Relaxed surfaces of VTi4Te4 (I4/m)

Miller indices refer to the conventional cell with roughly a = 10.2 Å, c = 3.8 Å. A slab's termination, or an adsorbate's site, needn't be the most stable one. Unless it was free, the lattice is the bulk crystal's, which may come from another functional.

A (110) slab (8 Te, 8 Ti and 2 V atoms), relaxed in r2SCAN+rVV10:
18
Lattice="3.7815 0 0 1.8907 7.0954 0 0 0 26.6505" pbc="T T F"
Te 1.891 5.331 7.433
Ti 1.891 0.138 8.119
Te 3.781 2.143 8.205
Ti 3.781 4.607 9.384
V 1.891 6.867 9.862
Ti 1.891 2.038 10.246
Te 1.891 4.493 11.403
Ti 3.781 6.486 11.694
Te 3.781 1.397 12.185
Te 3.781 5.698 14.465
Ti 3.781 0.61 14.956
Te 1.891 2.602 15.248
Ti 1.891 5.057 16.404
V 1.891 0.229 16.789
Ti 3.781 2.488 17.266
Te 3.781 4.952 18.446
Ti 1.891 6.958 18.532
Te 1.891 1.764 19.217
